Relaxed surfaces of Zr5C4 (R-3m)

Miller indices refer to the conventional cell with roughly a = 3.3 Å, c = 40.5 Å. A slab's termination, or an adsorbate's site, needn't be the most stable one. Unless it was free, the lattice is the bulk crystal's, which may come from another functional.

A (0001) slab with Cl added as an adsorbate (16 C, 1 Cl and 20 Zr atoms), relaxed in RPBE with the first 20 atoms held:
37
Lattice="6.7313 0 0 -3.3657 5.8295 0 0 0 25.6117" pbc="T T F"
Zr 0 0 6.274
Zr 3.366 0 6.274
Zr -1.683 2.915 6.274
Zr 1.683 2.915 6.274
C 0 1.943 7.371
C 3.366 1.943 7.371
C -1.683 4.858 7.371
C 1.683 4.858 7.371
Zr 1.683 0.972 8.904
Zr 5.048 0.972 8.904
Zr 0 3.886 8.904
Zr 3.366 3.886 8.904
C 0 0 10.181
C 3.366 0 10.181
C -1.683 2.915 10.181
C 1.683 2.915 10.181
Zr 0 1.943 11.556
Zr 3.366 1.943 11.556
Zr -1.683 4.858 11.556
Zr 1.683 4.858 11.556
C 1.682 0.971 12.926
C 5.05 0.971 12.925
C 0 3.886 12.936
C 3.366 3.888 12.925
Zr 0 0 14.229
Zr 3.366 0.017 14.202
Zr 1.698 2.906 14.202
Zr 5.034 2.906 14.202
C 0 1.938 15.745
C 3.366 1.943 15.683
C -1.687 4.86 15.745
C 1.687 4.86 15.745
Zr 1.706 0.985 16.849
Zr 5.025 0.985 16.849
Zr 0 3.886 16.813
Zr 3.366 3.859 16.849
Cl 0 0 18.743

A (0001) slab with Cl added as an adsorbate (16 C, 1 Cl and 20 Zr atoms), relaxed in RPBE with the first 20 atoms held:
37
Lattice="6.7313 0 0 -3.3657 5.8295 0 0 0 25.6117" pbc="T T F"
Zr 0 0 6.274
Zr 3.366 0 6.274
Zr -1.683 2.915 6.274
Zr 1.683 2.915 6.274
C 0 1.943 7.371
C 3.366 1.943 7.371
C -1.683 4.858 7.371
C 1.683 4.858 7.371
Zr 1.683 0.972 8.904
Zr 5.048 0.972 8.904
Zr 0 3.886 8.904
Zr 3.366 3.886 8.904
C 0 0 10.181
C 3.366 0 10.181
C -1.683 2.915 10.181
C 1.683 2.915 10.181
Zr 0 1.943 11.556
Zr 3.366 1.943 11.556
Zr -1.683 4.858 11.556
Zr 1.683 4.858 11.556
C 1.683 0.971 12.933
C 5.048 0.971 12.933
C 0 3.887 12.933
C 3.366 3.886 12.919
Zr 0 0.011 14.204
Zr 3.366 0 14.222
Zr -1.674 2.909 14.204
Zr 1.674 2.909 14.204
C 0 1.943 15.672
C 3.366 1.944 15.753
C -1.684 4.858 15.753
C 1.684 4.858 15.753
Zr 3.366 3.886 16.786
Zr 1.659 0.985 16.852
Zr 5.072 0.985 16.852
Zr 0 3.859 16.852
Cl 0 1.943 18.82

A (0001) slab with F added as an adsorbate (16 C, 1 F and 20 Zr atoms, net moment 7.6 μB), relaxed in r2SCAN with the first 20 atoms held:
37
Lattice="6.6963 0 0 -3.3481 5.7991 0 0 0 25.5751" pbc="T T F"
Zr 0 0 6.262
Zr 3.348 0 6.262
Zr -1.674 2.9 6.262
Zr 1.674 2.9 6.262
C 0 1.933 7.396
C 3.348 1.933 7.396
C -1.674 4.833 7.396
C 1.674 4.833 7.396
Zr 1.674 0.967 8.896
Zr 5.022 0.967 8.896
Zr 0 3.866 8.896
Zr 3.348 3.866 8.896
C 0 0 10.168
C 3.348 0 10.168
C -1.674 2.9 10.168
C 1.674 2.9 10.168
Zr 0 1.933 11.538
Zr 3.348 1.933 11.538
Zr -1.674 4.833 11.538
Zr 1.674 4.833 11.538
C 1.673 0.967 12.906
C 5.023 0.967 12.906
C 0 3.865 12.906
C 3.348 3.866 12.911
Zr 0 0.012 14.183
Zr 3.348 0 14.188
Zr -1.664 2.893 14.183
Zr 1.664 2.894 14.183
C 0 1.933 15.667
C 3.348 1.921 15.698
C -1.663 4.839 15.697
C 1.663 4.838 15.698
Zr 1.671 0.968 16.83
Zr 5.024 0.968 16.83
Zr 0 3.863 16.83
Zr 3.348 3.866 16.793
F 3.349 0 18.07

A (0001) slab (4 C and 5 Zr atoms, net moment 2.5 μB), relaxed in r2SCAN:
9
Lattice="3.3481 0 0 -1.6741 2.8996 0 0 0 25.5751" pbc="T T F"
Zr 0 0 7.512
C 0 1.933 8.646
Zr 1.674 0.967 10.146
C 0 0 11.418
Zr 0 1.933 12.788
C 1.674 0.967 14.157
Zr 0 0 15.429
C 0 1.933 16.929
Zr 1.674 0.967 18.063
